Relaxed surfaces of SrK2Li2Bi2 (R-3m)

Miller indices refer to the conventional cell with roughly a = 5.1 Å, c = 28.3 Å. A slab's termination, or an adsorbate's site, needn't be the most stable one. Unless it was free, the lattice is the bulk crystal's, which may come from another functional.

A (0001) slab (4 Bi, 4 K, 4 Li and 2 Sr atoms), relaxed in r2SCAN+rVV10:
14
Lattice="5.1294 0 0 -2.5647 4.4422 0 0 0 33.2285" pbc="T T F"
K 0 0 7.743
Bi 2.565 1.481 9.733
Li 0 2.961 9.976
Sr 0 0 11.68
Li 2.565 1.481 13.379
Bi 0 2.961 13.655
K 0 0 15.584
K 0 2.961 17.645
Bi 0 0 19.573
Li 2.565 1.481 19.85
Sr 0 2.961 21.549
Li 0 0 23.253
Bi 2.565 1.481 23.495
K 0 2.961 25.485
